Relaxed structures from a DFT study of N on C's site at the C core of the basal 30° Shockley partial in SiC (P63mc)

They can include metastable forms and reference structures, such as a clean host or a free molecule. Learned potentials proposed many of the starting structures, and made any amorphous part.

The defect in the dipole's cell (C447NSi448, charge +1), relaxed in r2SCAN:
896
Lattice="19.1785 -20.1684 -0.681 18.2296 20.1684 0.7312 0 0 12.3107" pbc="T T T"
Si 11.86 0.268 0.049
Si 20.817 -2.199 0.133
C 15.389 -0.331 0.086
C 17.272 -17.958 0.191
Si 20.835 -17.333 0.194
C 20.891 -15.445 0.248
C 20.896 -5.353 0.242
Si 19.106 -4.729 0.229
C 19.051 -2.833 0.159
C 24.431 -2.799 0.185
Si 15.492 -2.22 0.194
Si 26.208 -2.136 0.197
C 15.554 -15.435 0.285
Si 19.114 -14.809 0.259
C 19.143 -12.915 0.29
C 24.502 -12.929 0.313
Si 15.586 -12.288 0.325
Si 20.926 -12.29 0.291
C 15.593 -10.403 0.325
C 20.933 -10.399 0.302
Si 17.37 -9.772 0.302
Si 22.714 -9.762 0.323
C 17.362 -7.879 0.285
C 22.706 -7.861 0.317
Si 15.583 -7.261 0.299
Si 20.919 -7.244 0.284
C 15.561 -5.375 0.272
Si 13.783 -4.757 0.313
Si 24.473 -4.695 0.278
C 13.74 -2.863 0.276
Si 10.252 -2.321 0.34
C 13.807 -12.903 0.364
C 10.257 -10.389 0.428
C 26.288 -10.405 0.384
Si 12.037 -9.774 0.376
C 12.032 -7.89 0.357
Si 10.253 -7.286 0.419
Si 26.285 -7.21 0.392
C 10.246 -5.407 0.423
C 26.28 -5.299 0.359
Si 28.071 -9.768 0.451
C 28.066 -7.856 0.477
Si 8.477 -4.787 0.496
Si 29.895 -4.698 0.544
C 8.48 -2.888 0.53
C 31.673 -5.351 0.597
C 29.94 -2.801 0.604
Si 8.686 0.255 0.61
C 3.222 -2.844 0.664
Si 4.994 -2.228 0.656
Si 31.753 -2.191 0.69
C 5.099 -0.332 0.738
C 31.882 -0.297 0.837
Si 3.33 0.312 0.772
Si 35.422 0.321 0.837
Si 30.143 0.345 0.91
C 3.432 2.198 0.872
Si 7.05 2.791 0.943
C 8.843 2.107 0.982
C 30.203 2.243 1.025
Si 33.74 2.845 0.961
C 7.091 4.681 0.994
Si 5.303 5.338 0.965
Si 7.111 7.861 1.04
Si 28.48 2.972 1.142
Si 10.7 5.298 1.123
Si 32.018 5.375 1.069
C 10.689 7.21 1.124
C 28.491 4.829 1.163
Si 26.71 5.421 1.241
C 26.709 7.299 1.232
Si 12.473 7.854 1.206
Si 28.488 7.905 1.173
C 12.464 9.753 1.216
Si 24.926 10.399 1.228
C 24.929 12.283 1.223
Si 12.472 12.923 1.248
C 24.998 2.253 1.315
C 12.496 4.683 1.259
C 23.182 4.754 1.322
Si 16.078 5.35 1.328
Si 21.404 5.373 1.343
C 16.052 7.245 1.284
C 21.384 7.265 1.31
Si 17.828 7.876 1.305
Si 23.154 7.896 1.285
C 17.817 9.765 1.293
C 23.149 9.778 1.266
Si 14.248 10.39 1.262
Si 19.596 10.398 1.293
C 14.253 12.29 1.282
C 19.603 12.293 1.3
Si 17.826 12.914 1.308
Si 23.158 12.907 1.269
C 17.853 14.805 1.339
C 23.175 14.796 1.299
Si 16.08 15.438 1.339
Si 21.407 15.428 1.337
Si 25.073 0.353 1.437
C 14.338 2.189 1.423
C 19.704 2.216 1.428
Si 12.526 2.788 1.357
Si 17.917 2.837 1.427
Si 23.223 2.865 1.372
C 17.864 4.726 1.359
C 16.134 17.334 1.4
Si 17.921 17.963 1.417
C 23.341 -0.297 1.526
Si 19.806 0.321 1.535
C 18.007 19.858 1.494
C 18.056 -0.321 1.574
Si 14.451 0.298 1.6
C 19.935 -17.961 1.719
Si 18.167 -17.329 1.738
C 16.392 -2.846 1.732
C 21.729 -2.822 1.695
Si 18.15 -2.21 1.686
Si 23.501 -2.181 1.689
C 12.654 -0.353 1.691
C 18.218 -15.44 1.793
Si 16.447 -14.805 1.823
Si 21.792 -14.814 1.797
C 21.82 -12.917 1.828
Si 18.252 -12.29 1.834
C 18.261 -10.402 1.839
Si 20.039 -9.768 1.838
C 14.694 -7.88 1.847
C 20.031 -7.872 1.824
Si 18.248 -7.253 1.816
C 18.225 -5.364 1.78
C 23.581 -5.334 1.819
Si 16.442 -4.74 1.793
Si 21.782 -4.717 1.775
C 27.207 -2.721 1.816
Si 12.829 -2.235 1.808
C 16.472 -12.913 1.854
Si 12.925 -12.275 1.914
Si 23.606 -12.293 1.85
C 12.928 -10.396 1.907
C 23.61 -10.397 1.868
Si 14.703 -9.772 1.867
Si 25.393 -9.759 1.914
C 25.388 -7.848 1.92
Si 12.914 -7.267 1.884
Si 23.597 -7.23 1.861
C 12.893 -5.378 1.868
Si 11.115 -4.76 1.946
Si 27.191 -4.653 1.904
Si 9.365 -9.775 1.975
C 9.362 -7.896 1.962
Si 7.59 -7.277 2.022
Si 28.965 -7.223 2.034
C 7.598 -5.395 2.044
C 11.063 -2.83 1.951
C 28.975 -5.318 2.051
Si 5.836 -4.754 2.107
Si 7.658 -2.265 2.122
Si 29.052 -2.159 2.144
Si 32.581 -4.722 2.16
C 5.875 -2.857 2.164
C 32.633 -2.825 2.228
Si 2.346 -2.211 2.216
C 7.824 -0.37 2.172
Si 34.431 -2.201 2.266
C 2.43 -0.315 2.288
Si 0.67 0.318 2.313
Si 6.022 0.293 2.282
Si 27.636 0.551 2.348
C 34.524 -0.306 2.365
Si 32.763 0.329 2.402
C 6.126 2.174 2.444
Si 4.342 2.822 2.431
C 29.275 -0.293 2.455
C 32.847 2.22 2.495
C 4.396 4.712 2.487
Si 9.788 2.729 2.629
Si 31.093 2.862 2.566
C 9.79 4.642 2.624
C 31.126 4.751 2.614
Si 8.001 5.311 2.56
C 8.008 7.219 2.584
C 27.62 2.37 2.705
Si 29.371 5.419 2.694
C 29.377 7.297 2.704
Si 9.792 7.85 2.653
C 9.787 9.754 2.68
Si 11.569 10.393 2.746
Si 25.852 2.918 2.825
C 25.828 4.792 2.798
Si 13.396 5.33 2.8
Si 24.054 5.397 2.845
C 13.374 7.23 2.761
C 24.043 7.283 2.821
Si 15.155 7.866 2.811
Si 20.494 7.884 2.846
Si 25.818 7.903 2.777
C 15.143 9.759 2.807
C 20.486 9.771 2.83
C 25.815 9.779 2.759
Si 16.925 10.394 2.829
Si 22.262 10.402 2.809
C 11.569 12.3 2.772
C 16.931 12.291 2.842
C 22.268 12.293 2.81
Si 15.152 12.915 2.831
Si 20.494 12.913 2.839
C 11.606 2.135 2.898
C 22.355 2.231 2.93
C 15.19 4.713 2.868
C 20.526 4.737 2.894
Si 18.745 5.361 2.89
C 18.721 7.255 2.85
C 15.178 14.807 2.862
C 20.517 14.802 2.87
Si 18.747 15.434 2.888
C 18.797 17.33 2.945
C 26.054 -0.246 2.99
Si 22.445 0.336 3.046
C 17.036 2.206 2.976
Si 15.24 2.824 2.951
Si 20.576 2.848 2.953
C 15.4 -0.334 3.131
C 20.697 -0.311 3.093
Si 17.149 0.311 3.088
C 19.049 -2.833 3.239
Si 20.814 -2.198 3.214
C 17.272 -17.957 3.268
Si 20.835 -17.332 3.27
C 20.889 -15.443 3.325
Si 19.113 -14.809 3.336
C 15.562 -5.375 3.347
C 20.895 -5.353 3.321
Si 19.105 -4.729 3.308
C 13.74 -2.867 3.333
C 24.448 -2.786 3.262
Si 15.492 -2.223 3.259
Si 26.236 -2.117 3.28
Si 11.794 0.255 3.296
C 15.554 -15.434 3.362
C 13.807 -12.903 3.442
C 19.142 -12.914 3.368
C 24.5 -12.924 3.391
Si 15.586 -12.288 3.401
Si 20.925 -12.289 3.368
C 15.593 -10.403 3.4
C 20.932 -10.399 3.38
Si 17.37 -9.772 3.379
Si 22.714 -9.763 3.401
C 12.033 -7.891 3.434
C 17.362 -7.879 3.361
C 22.705 -7.863 3.395
Si 15.584 -7.262 3.376
Si 20.918 -7.244 3.362
C 26.282 -5.299 3.435
Si 13.784 -4.759 3.385
Si 24.479 -4.689 3.355
C 10.257 -10.388 3.506
C 26.288 -10.404 3.462
Si 12.037 -9.775 3.452
Si 28.071 -9.767 3.528
Si 10.254 -7.288 3.487
Si 26.285 -7.21 3.469
C 10.247 -5.414 3.493
C 28.067 -7.856 3.554
Si 8.477 -4.792 3.586
Si 29.893 -4.699 3.626
C 8.473 -2.915 3.645
Si 10.23 -2.317 3.6
C 31.672 -5.351 3.675
C 3.22 -2.845 3.737
C 29.936 -2.803 3.694
Si 4.996 -2.224 3.722
Si 31.749 -2.187 3.774
C 5.085 -0.328 3.789
Si 3.328 0.313 3.833
Si 8.598 0.268 3.842
C 31.862 -0.293 3.933
Si 35.425 0.321 3.914
C 3.429 2.201 3.947
Si 30.103 0.353 4.005
Si 7.035 2.807 4.024
Si 33.74 2.846 4.038
Si 5.298 5.346 4.042
C 8.81 2.138 4.085
C 30.206 2.241 4.109
C 7.082 4.695 4.074
Si 32.019 5.375 4.147
Si 7.11 7.862 4.118
C 10.217 -0.507 4.158
Si 28.475 2.928 4.229
C 28.487 4.804 4.245
Si 10.701 5.298 4.198
C 10.689 7.21 4.2
C 12.502 4.687 4.33
Si 26.713 5.415 4.319
C 26.71 7.296 4.31
Si 12.473 7.853 4.284
Si 28.488 7.907 4.251
C 12.464 9.752 4.294
C 23.15 9.778 4.343
Si 14.248 10.39 4.34
Si 24.927 10.4 4.305
C 24.929 12.284 4.299
Si 12.472 12.923 4.326
Si 23.158 12.907 4.345
C 24.998 2.262 4.39
Si 12.54 2.798 4.428
Si 23.224 2.866 4.447
C 17.863 4.725 4.437
C 23.182 4.755 4.399
Si 16.076 5.348 4.407
Si 21.404 5.373 4.42
C 16.051 7.245 4.362
C 21.384 7.266 4.387
Si 17.828 7.876 4.383
Si 23.154 7.897 4.362
C 17.817 9.765 4.37
Si 19.596 10.398 4.37
C 14.253 12.29 4.36
C 19.603 12.292 4.378
Si 17.826 12.914 4.386
C 17.853 14.804 4.417
C 23.174 14.792 4.374
Si 16.08 15.437 4.416
Si 21.408 15.429 4.412
Si 25.112 0.37 4.497
C 14.355 2.191 4.495
C 19.702 2.215 4.507
Si 17.915 2.835 4.506
C 16.134 17.333 4.477
Si 17.922 17.963 4.495
C 23.362 -0.288 4.587
Si 19.796 0.32 4.615
C 18.008 19.858 4.572
C 18.038 -0.32 4.656
Si 14.537 0.298 4.663
C 19.935 -17.961 4.796
Si 18.167 -17.329 4.816
C 16.381 -2.842 4.811
C 21.733 -2.819 4.77
Si 18.143 -2.209 4.765
Si 23.506 -2.173 4.762
C 12.846 -0.367 4.751
C 18.217 -15.44 4.87
Si 16.446 -14.805 4.901
Si 21.788 -14.809 4.875
C 16.471 -12.912 4.932
C 21.818 -12.914 4.906
Si 18.252 -12.289 4.912
Si 23.605 -12.292 4.928
C 18.26 -10.402 4.917
C 23.61 -10.396 4.947
Si 14.708 -9.777 4.945
Si 20.038 -9.767 4.916
C 14.706 -7.893 4.925
C 20.029 -7.872 4.902
Si 18.246 -7.253 4.894
Si 23.598 -7.229 4.937
C 12.927 -5.418 4.945
C 18.221 -5.364 4.859
C 23.582 -5.334 4.894
Si 16.437 -4.738 4.871
Si 21.784 -4.716 4.852
C 27.198 -2.731 4.897
Si 12.875 -2.262 4.882
Si 12.925 -12.274 4.991
C 12.929 -10.395 4.984
Si 25.394 -9.759 4.991
C 9.365 -7.889 5.041
C 25.388 -7.848 4.997
Si 12.931 -7.287 4.962
Si 11.156 -4.839 5.019
Si 27.188 -4.657 4.982
C 11.166 -3.008 5.021
Si 9.366 -9.771 5.053
Si 7.589 -7.279 5.101
Si 28.965 -7.225 5.112
C 7.59 -5.403 5.126
C 28.973 -5.322 5.13
Si 5.827 -4.758 5.183
Si 32.582 -4.723 5.237
C 5.843 -2.87 5.243
Si 7.599 -2.253 5.199
Si 29.022 -2.147 5.223
C 32.638 -2.828 5.303
Si 2.352 -2.21 5.293
Si 34.434 -2.201 5.343
C 7.613 -0.358 5.294
C 2.441 -0.314 5.368
C 34.531 -0.306 5.44
Si 0.675 0.318 5.392
Si 5.928 0.306 5.367
C 29.163 -0.262 5.515
Si 32.776 0.331 5.471
C 6.1 2.189 5.523
Si 4.331 2.835 5.508
C 32.851 2.221 5.573
Si 31.097 2.864 5.64
C 4.388 4.721 5.564
Si 8.002 5.313 5.636
Si 9.803 2.743 5.689
C 9.795 4.651 5.703
C 31.128 4.752 5.691
C 8.008 7.221 5.662
Si 9.793 7.849 5.731
C 27.591 2.373 5.778
Si 29.372 5.421 5.764
C 13.373 7.228 5.84
C 29.378 7.298 5.778
C 9.787 9.754 5.757
C 25.816 9.781 5.836
Si 11.569 10.393 5.823
C 10.243 -0.515 5.901
Si 25.837 2.929 5.9
C 15.188 4.712 5.949
C 25.822 4.799 5.878
Si 13.394 5.327 5.882
Si 24.051 5.401 5.923
C 18.721 7.255 5.928
C 24.042 7.286 5.899
Si 15.154 7.865 5.889
Si 20.494 7.884 5.924
Si 25.818 7.904 5.854
C 15.143 9.758 5.885
C 20.486 9.771 5.908
Si 16.925 10.393 5.907
Si 22.262 10.402 5.887
C 11.569 12.299 5.85
C 16.931 12.29 5.92
C 22.268 12.292 5.889
Si 15.152 12.914 5.908
Si 20.495 12.914 5.917
C 15.179 14.807 5.94
C 20.518 14.802 5.947
C 25.947 -0.284 6.046
C 11.636 2.153 5.957
C 22.359 2.231 6.007
Si 15.236 2.824 6.032
Si 20.578 2.847 6.03
C 20.528 4.736 5.971
Si 18.746 5.361 5.968
Si 18.749 15.435 5.965
C 18.799 17.331 6.023
Si 22.457 0.336 6.114
Si 27.59 0.554 6.141
C 17.033 2.206 6.058
C 15.392 -0.33 6.243
C 20.705 -0.311 6.166
Si 11.869 0.266 6.202
Si 17.145 0.312 6.187
C 17.272 -17.957 6.347
Si 20.833 -17.331 6.349
C 19.05 -2.833 6.314
C 24.431 -2.799 6.34
Si 15.492 -2.219 6.349
Si 20.817 -2.199 6.289
C 15.554 -15.434 6.441
C 20.888 -15.442 6.403
Si 19.113 -14.808 6.414
C 19.142 -12.914 6.446
Si 20.925 -12.288 6.446
C 17.362 -7.879 6.44
Si 20.918 -7.244 6.439
C 15.562 -5.375 6.428
C 20.896 -5.353 6.398
Si 19.105 -4.728 6.385
Si 24.473 -4.695 6.434
C 13.74 -2.862 6.432
Si 26.208 -2.136 6.352
C 13.807 -12.903 6.52
C 24.501 -12.927 6.469
Si 15.585 -12.288 6.48
C 15.593 -10.403 6.481
C 20.932 -10.398 6.458
C 26.288 -10.404 6.54
Si 12.037 -9.775 6.531
Si 17.37 -9.772 6.458
Si 22.714 -9.762 6.479
C 12.033 -7.891 6.512
C 22.706 -7.861 6.473
Si 15.583 -7.261 6.454
Si 26.285 -7.21 6.547
C 26.28 -5.299 6.514
Si 13.783 -4.757 6.468
Si 10.25 -2.318 6.492
C 10.257 -10.389 6.583
Si 28.071 -9.768 6.606
C 28.066 -7.856 6.632
Si 10.254 -7.287 6.573
C 10.249 -5.412 6.578
Si 8.48 -4.786 6.651
Si 29.895 -4.698 6.699
C 8.486 -2.904 6.692
Si 8.67 0.251 6.745
C 31.673 -5.35 6.752
C 3.22 -2.845 6.821
C 29.94 -2.801 6.759
Si 4.994 -2.223 6.802
Si 31.754 -2.191 6.845
C 5.074 -0.328 6.902
Si 3.324 0.314 6.93
C 31.882 -0.297 6.992
Si 35.423 0.321 6.993
C 3.426 2.203 7.027
Si 30.143 0.345 7.065
C 8.845 2.112 7.146
Si 7.048 2.792 7.089
Si 33.74 2.845 7.116
Si 5.301 5.341 7.118
C 30.204 2.243 7.18
C 7.089 4.685 7.15
Si 32.018 5.375 7.225
Si 7.111 7.862 7.195
Si 28.48 2.971 7.297
C 28.491 4.828 7.319
Si 10.698 5.295 7.279
C 10.688 7.208 7.281
Si 28.488 7.904 7.328
C 12.495 4.682 7.416
Si 26.71 5.421 7.396
C 16.052 7.245 7.439
C 26.709 7.299 7.387
Si 12.472 7.853 7.362
Si 23.154 7.897 7.44
C 12.464 9.752 7.372
C 17.817 9.765 7.448
C 23.149 9.778 7.421
Si 14.248 10.389 7.417
Si 19.596 10.398 7.448
Si 24.926 10.399 7.383
C 14.253 12.29 7.437
C 24.929 12.283 7.379
Si 12.472 12.923 7.404
Si 23.158 12.906 7.425
C 24.998 2.253 7.471
Si 12.525 2.787 7.51
Si 23.223 2.865 7.527
C 17.864 4.726 7.514
C 23.182 4.754 7.478
Si 16.078 5.35 7.484
Si 21.404 5.373 7.498
C 21.384 7.265 7.465
Si 17.828 7.876 7.46
C 19.603 12.293 7.455
Si 17.826 12.914 7.464
C 17.853 14.805 7.495
C 23.173 14.792 7.456
Si 16.08 15.438 7.494
Si 21.408 15.429 7.491
Si 25.073 0.353 7.592
C 14.337 2.189 7.579
C 19.704 2.216 7.584
Si 17.917 2.837 7.583
C 16.134 17.334 7.556
Si 17.922 17.963 7.572
C 18.056 -0.321 7.731
C 23.342 -0.297 7.682
Si 19.806 0.321 7.691
C 18.008 19.859 7.651
Si 18.15 -2.21 7.842
Si 23.501 -2.181 7.845
Si 14.453 0.299 7.757
C 19.935 -17.96 7.875
Si 18.167 -17.329 7.894
C 18.217 -15.44 7.948
C 18.225 -5.364 7.936
Si 16.442 -4.739 7.948
Si 21.782 -4.717 7.931
C 16.392 -2.846 7.888
C 21.729 -2.822 7.851
C 12.658 -0.352 7.851
Si 16.447 -14.805 7.979
Si 21.791 -14.813 7.951
C 16.472 -12.913 8.01
C 21.819 -12.917 7.983
Si 18.252 -12.29 7.99
Si 23.606 -12.293 8.005
C 18.261 -10.402 7.995
C 23.61 -10.397 8.024
Si 14.703 -9.772 8.023
Si 20.039 -9.768 7.994
C 14.694 -7.88 8.003
C 20.031 -7.872 7.98
Si 12.914 -7.267 8.039
Si 18.248 -7.253 7.972
Si 23.597 -7.229 8.016
C 12.893 -5.378 8.023
C 23.581 -5.334 7.975
C 27.207 -2.72 7.971
Si 12.83 -2.235 7.964
Si 12.925 -12.275 8.069
C 12.928 -10.396 8.062
Si 9.364 -9.775 8.13
Si 25.393 -9.759 8.069
C 9.362 -7.896 8.118
C 25.388 -7.848 8.075
Si 11.115 -4.76 8.099
Si 27.191 -4.653 8.059
C 11.065 -2.83 8.108
Si 7.59 -7.278 8.178
Si 28.965 -7.223 8.189
C 7.597 -5.396 8.201
C 28.975 -5.318 8.206
Si 5.836 -4.754 8.258
Si 32.581 -4.722 8.315
C 5.875 -2.856 8.317
Si 7.658 -2.263 8.265
Si 29.052 -2.159 8.299
C 32.633 -2.825 8.383
Si 2.347 -2.21 8.37
Si 34.431 -2.201 8.422
C 7.817 -0.369 8.365
Si 6.019 0.295 8.422
C 2.431 -0.315 8.452
C 34.524 -0.306 8.521
Si 0.67 0.319 8.473
Si 27.636 0.55 8.503
C 29.275 -0.293 8.61
Si 32.763 0.33 8.557
C 6.123 2.176 8.596
Si 4.34 2.824 8.581
C 4.394 4.713 8.641
C 32.847 2.22 8.651
Si 31.093 2.862 8.721
Si 7.999 5.311 8.713
C 8.007 7.219 8.74
Si 9.78 2.723 8.774
C 9.787 4.637 8.785
C 31.126 4.751 8.77
Si 29.371 5.419 8.85
Si 9.792 7.85 8.809
C 9.786 9.754 8.835
C 27.62 2.37 8.861
C 13.374 7.23 8.916
C 29.377 7.297 8.859
Si 25.818 7.903 8.933
C 25.815 9.779 8.914
Si 11.569 10.393 8.901
C 11.569 12.3 8.928
Si 25.852 2.918 8.98
C 15.19 4.713 9.024
C 20.527 4.737 9.049
C 25.828 4.792 8.953
Si 13.396 5.33 8.956
Si 18.746 5.361 9.046
Si 24.055 5.397 9
C 18.721 7.255 9.006
C 24.043 7.283 8.976
Si 15.154 7.866 8.966
Si 20.494 7.884 9.002
C 15.143 9.758 8.962
C 20.486 9.771 8.985
Si 16.925 10.394 8.985
Si 22.262 10.402 8.965
C 16.931 12.291 8.998
C 22.268 12.292 8.967
Si 15.152 12.915 8.986
Si 20.494 12.913 8.995
C 15.178 14.807 9.017
C 20.517 14.802 9.026
Si 18.748 15.435 9.043
C 26.054 -0.246 9.146
C 11.601 2.133 9.055
C 17.035 2.206 9.132
C 22.355 2.231 9.086
Si 15.239 2.824 9.107
Si 20.576 2.848 9.108
C 18.797 17.33 9.101
C 20.698 -0.311 9.249
Si 17.148 0.31 9.245
Si 22.446 0.336 9.202
C 15.398 -0.335 9.289
C 17.272 -17.957 9.424
Si 20.836 -17.333 9.426
C 19.049 -2.833 9.395
C 24.448 -2.787 9.417
Si 15.492 -2.223 9.415
Si 20.815 -2.198 9.369
Si 26.236 -2.117 9.436
Si 11.79 0.257 9.448
C 15.555 -15.434 9.518
C 20.891 -15.445 9.481
Si 19.114 -14.809 9.492
C 19.143 -12.915 9.523
C 24.5 -12.926 9.546
Si 20.926 -12.29 9.524
C 20.933 -10.4 9.536
Si 17.37 -9.772 9.535
C 17.362 -7.879 9.516
Si 15.584 -7.262 9.532
Si 20.918 -7.244 9.517
C 15.562 -5.375 9.502
C 20.895 -5.353 9.477
Si 13.784 -4.759 9.54
Si 19.105 -4.729 9.464
Si 24.479 -4.689 9.511
C 13.74 -2.866 9.489
C 13.807 -12.903 9.597
Si 15.586 -12.288 9.556
C 15.593 -10.403 9.555
C 26.288 -10.405 9.617
Si 12.037 -9.774 9.608
Si 22.714 -9.763 9.556
C 12.032 -7.89 9.59
C 22.705 -7.863 9.551
Si 10.253 -7.287 9.641
Si 26.285 -7.21 9.624
C 10.246 -5.41 9.649
C 26.282 -5.299 9.59
C 10.256 -10.387 9.661
Si 28.07 -9.767 9.684
C 28.067 -7.856 9.709
Si 8.475 -4.795 9.74
C 31.672 -5.351 9.83
Si 29.893 -4.699 9.781
C 8.47 -2.903 9.803
C 29.936 -2.803 9.849
Si 10.234 -2.323 9.752
C 3.223 -2.843 9.893
Si 4.997 -2.226 9.867
Si 31.748 -2.187 9.93
C 5.111 -0.329 9.955
Si 3.334 0.313 9.992
Si 8.604 0.266 9.977
C 31.862 -0.293 10.088
Si 35.424 0.321 10.07
C 3.434 2.199 10.102
Si 30.103 0.353 10.161
C 8.8 2.118 10.249
Si 7.032 2.807 10.169
Si 33.74 2.846 10.193
C 7.082 4.691 10.23
Si 5.299 5.344 10.196
C 10.197 -0.514 10.327
C 30.206 2.241 10.265
Si 32.019 5.375 10.302
Si 7.11 7.861 10.273
Si 28.475 2.928 10.384
C 28.487 4.804 10.4
Si 10.701 5.297 10.352
C 10.689 7.209 10.356
Si 12.473 7.853 10.439
Si 28.488 7.907 10.406
C 12.464 9.752 10.449
C 24.998 2.262 10.545
C 12.501 4.687 10.486
Si 26.713 5.415 10.474
C 16.051 7.245 10.517
C 21.384 7.266 10.543
C 26.71 7.296 10.465
Si 17.828 7.876 10.538
Si 23.154 7.897 10.517
C 17.817 9.765 10.526
C 23.15 9.778 10.499
Si 14.248 10.39 10.495
Si 19.596 10.398 10.526
Si 24.926 10.399 10.46
C 14.253 12.29 10.515
C 19.603 12.293 10.533
C 24.929 12.285 10.455
Si 12.471 12.923 10.481
Si 17.826 12.914 10.542
Si 23.158 12.907 10.501
C 23.175 14.796 10.53
Si 12.538 2.798 10.582
Si 23.224 2.866 10.602
C 17.863 4.725 10.592
C 23.182 4.755 10.555
Si 16.076 5.349 10.562
Si 21.405 5.373 10.575
C 17.853 14.804 10.573
Si 16.08 15.437 10.572
Si 21.408 15.429 10.567
C 16.134 17.333 10.633
Si 17.922 17.963 10.65
C 23.362 -0.288 10.742
Si 25.113 0.37 10.653
C 14.352 2.19 10.651
C 19.702 2.215 10.663
Si 17.915 2.835 10.661
C 18.007 19.858 10.729
C 18.039 -0.32 10.811
Si 14.531 0.297 10.819
Si 19.796 0.32 10.77
C 21.733 -2.819 10.925
Si 18.143 -2.209 10.92
Si 23.506 -2.173 10.917
C 12.832 -0.368 10.908
C 19.937 -17.962 10.952
Si 18.168 -17.33 10.971
C 18.218 -15.441 11.026
Si 21.791 -14.815 11.03
Si 18.246 -7.253 11.05
C 18.222 -5.364 11.014
C 23.583 -5.335 11.049
Si 16.437 -4.738 11.027
Si 21.784 -4.716 11.007
C 16.381 -2.842 10.967
Si 12.876 -2.263 11.038
Si 16.447 -14.806 11.057
C 16.472 -12.912 11.088
C 21.82 -12.918 11.061
Si 12.925 -12.274 11.146
Si 18.252 -12.29 11.067
Si 23.606 -12.293 11.084
C 12.929 -10.395 11.14
C 18.26 -10.402 11.073
C 23.61 -10.398 11.102
Si 14.708 -9.777 11.1
Si 20.039 -9.768 11.071
Si 25.394 -9.759 11.147
C 14.705 -7.893 11.08
C 20.029 -7.872 11.058
Si 12.931 -7.287 11.117
Si 23.598 -7.23 11.092
C 12.926 -5.417 11.101
Si 27.188 -4.657 11.137
C 27.198 -2.731 11.052
Si 9.366 -9.771 11.209
C 9.364 -7.887 11.196
C 25.388 -7.848 11.153
Si 11.155 -4.838 11.175
C 11.164 -3.005 11.178
Si 7.588 -7.281 11.257
Si 28.965 -7.225 11.267
C 7.589 -5.401 11.281
C 28.973 -5.322 11.285
Si 5.828 -4.76 11.338
Si 7.601 -2.288 11.349
Si 32.582 -4.723 11.392
C 5.848 -2.854 11.398
Si 2.353 -2.21 11.448
Si 29.022 -2.147 11.378
N 7.616 -0.363 11.442
C 32.638 -2.828 11.458
Si 34.433 -2.201 11.498
C 2.446 -0.315 11.524
Si 0.676 0.317 11.548
Si 5.93 0.3 11.521
C 34.53 -0.307 11.595
Si 32.775 0.331 11.626
C 29.163 -0.262 11.671
C 6.122 2.164 11.677
C 32.85 2.221 11.728
Si 4.335 2.824 11.663
C 4.396 4.71 11.72
Si 9.805 2.745 11.845
Si 31.097 2.864 11.795
C 31.128 4.752 11.847
Si 8.002 5.312 11.791
C 8.008 7.219 11.817
C 27.591 2.373 11.934
C 9.795 4.649 11.857
Si 29.372 5.421 11.919
C 29.378 7.298 11.933
Si 9.793 7.85 11.886
C 9.787 9.754 11.912
C 10.216 -0.511 12.046
C 25.822 4.799 12.033
Si 13.394 5.327 12.036
C 13.373 7.228 11.995
Si 15.154 7.865 12.044
Si 25.818 7.904 12.009
C 15.143 9.758 12.04
C 25.816 9.782 11.991
Si 11.569 10.393 11.979
Si 22.262 10.402 12.043
C 11.569 12.299 12.005
C 22.268 12.294 12.044
C 11.632 2.153 12.113
Si 25.837 2.929 12.055
C 15.188 4.712 12.104
C 20.528 4.736 12.126
Si 18.746 5.361 12.123
Si 24.051 5.401 12.078
C 18.721 7.255 12.083
C 24.042 7.286 12.054
Si 20.494 7.884 12.079
C 20.486 9.771 12.063
Si 16.925 10.393 12.062
C 16.931 12.29 12.076
Si 15.152 12.914 12.064
Si 20.494 12.914 12.072
C 15.179 14.806 12.095
C 20.518 14.803 12.103
Si 18.748 15.435 12.12
C 25.948 -0.284 12.202
C 17.032 2.206 12.213
C 22.359 2.23 12.163
Si 15.235 2.823 12.187
Si 20.578 2.847 12.185
C 18.8 17.331 12.178
C 20.706 -0.311 12.321
Si 17.143 0.311 12.342
Si 22.457 0.336 12.269
Si 27.59 0.554 12.297
